Relaxed crystal structures

CaFeTc2O6 (P42/nmc), relaxed in r2SCAN+U:
{"group": "P4_2/nmc", "origin": 2, "cell": {"a": 7.604, "c": 7.67}, "sites": [["Ca", "4d", 0.25, 0.25, 0.2199], ["Fe", "2a", 0.75, 0.25, 0.75], ["Fe", "2b", 0.75, 0.25, 0.25], ["Tc", "8e", 0, 0, 0], ["O", "8g", 0.25, 0.0608, 0.961], ["O", "8g", 0.25, 0.5452, 0.579], ["O", "8f", 0.4396, 0.5604, 0.25]]}

CsCoFeO4 (P2221), relaxed in r2SCAN+U:
{"group": "P222_1", "cell": {"a": 8.279, "b": 5.735, "c": 5.9}, "sites": [["Fe", "2a", 0.8733, 0, 0], ["Co", "2b", 0.6184, 0.5, 0], ["Cs", "2b", 0.158, 0.5, 0], ["O", "2c", 0, 0.0474, 0.25], ["O", "2d", 0.5, 0.4595, 0.25], ["O", "4e", 0.7493, 0.2633, 0.9581]]}

Cs2CoFe2O6 (I-42d), relaxed in r2SCAN+U:
{"group": "I-42d", "cell": {"a": 5.846, "c": 25.154}, "sites": [["Co", "4a", 0, 0, 0], ["Fe", "8c", 0, 0, 0.3332], ["Cs", "8c", 0, 0, 0.1772], ["O", "16e", 0.243, 0.0468, 0.0411], ["O", "8d", 0.5558, 0.25, 0.125]]}

Cs3Co2Fe3O10 (I-42d), relaxed in r2SCAN+U:
{"group": "I-42d", "cell": {"a": 5.835, "c": 41.661}, "sites": [["Fe", "4a", 0, 0, 0], ["Co", "8c", 0, 0, 0.2005], ["Fe", "8c", 0, 0, 0.4004], ["Cs", "4b", 0, 0, 0.5], ["Cs", "8c", 0, 0, 0.0937], ["O", "16e", 0.0446, 0.253, 0.0253], ["O", "16e", 0.242, 0.5453, 0.0744], ["O", "8d", 0.4462, 0.25, 0.125]]}

Cs3Co2Fe3O10 (C2), relaxed in r2SCAN+U:
{"group": "C2", "cell": {"a": 41.841, "b": 5.805, "c": 5.854, "beta": 97.2}, "sites": [["Cs", "4c", 0.0313, 0, 0.2861], ["Cs", "4c", 0.1264, 0.4822, 0.8734], ["Cs", "4c", 0.2189, 0.9688, 0.4929], ["Co", "4c", 0.0749, 0.987, 0.8229], ["Co", "4c", 0.175, 0.461, 0.4122], ["Fe", "4c", 0.0255, 0.4884, 0.7764], ["Fe", "4c", 0.1246, 0.9638, 0.3727], ["Fe", "4c", 0.2249, 0.477, 0.9632], ["O", "2a", 0, 0.422, 0], ["O", "2b", 0, 0.4757, 0.5], ["O", "4c", 0.043, 0.7829, 0.8175], ["O", "4c", 0.0574, 0.264, 0.7816], ["O", "4c", 0.0982, 0.9236, 0.5971], ["O", "4c", 0.0998, 0.979, 0.0919], ["O", "4c", 0.1485, 0.2256, 0.4349], ["O", "4c", 0.1524, 0.72, 0.3742], ["O", "4c", 0.197, 0.4139, 0.1772], ["O", "4c", 0.2031, 0.4811, 0.666], ["O", "4c", 0.2435, 0.7582, 0.0293]]}

Cs3Co2Fe3O10 (C2), relaxed in r2SCAN+U:
{"group": "I2", "cell": {"a": 5.854, "b": 41.448, "c": 5.837, "beta": 90.01}, "sites": [["Fe", "2a", 0, 0, 0], ["Fe", "2b", 0, 0.0517, 0.5], ["Co", "2a", 0.5, 0.1025, 0.5], ["Fe", "2b", 0.5, 0.1526, 0], ["Co", "2a", 0, 0.2019, 0], ["Fe", "2b", 0, 0.2514, 0.5], ["Co", "2a", 0.5, 0.3004, 0.5], ["Fe", "2b", 0.5, 0.3498, 0], ["Co", "2a", 0, 0.3988, 0], ["Fe", "2b", 0, 0.4489, 0.5], ["Cs", "2a", 0.5, 0.9903, 0.5], ["Cs", "2b", 0.5, 0.0484, 0], ["Cs", "2a", 0, 0.1081, 0], ["Cs", "2a", 0.5, 0.2032, 0.5], ["Cs", "2a", 0, 0.3018, 0], ["Cs", "2a", 0.5, 0.4006, 0.5], ["O", "4c", 0.0561, 0.0281, 0.244], ["O", "4c", 0.2576, 0.0777, 0.5503], ["O", "4c", 0.455, 0.1264, 0.2491], ["O", "4c", 0.2446, 0.177, 0.9565], ["O", "4c", 0.0428, 0.2261, 0.2463], ["O", "4c", 0.2551, 0.2756, 0.5434], ["O", "4c", 0.4565, 0.3246, 0.2539], ["O", "4c", 0.2452, 0.3741, 0.9544], ["O", "4c", 0.0457, 0.4235, 0.2437], ["O", "4c", 0.243, 0.4755, 0.5489]]}

Cs3Co2Fe3O10 (P21212), relaxed in r2SCAN+U:
{"group": "P2_12_12", "cell": {"a": 10.374, "b": 10.386, "c": 6.957}, "sites": [["Fe", "2a", 0, 0, 0.0072], ["Co", "4c", 0.8321, 0.0956, 0.3816], ["Fe", "4c", 0.0926, 0.1631, 0.6285], ["Cs", "2b", 0.5, 0, 0.5439], ["Cs", "4c", 0.2386, 0.2632, 0.1329], ["O", "4c", 0.1894, 0.3111, 0.6264], ["O", "4c", 0.9675, 0.1933, 0.4431], ["O", "4c", 0.195, 0.0236, 0.5632], ["O", "4c", 0.0211, 0.1489, 0.8672], ["O", "4c", 0.852, 0.0208, 0.1537]]}
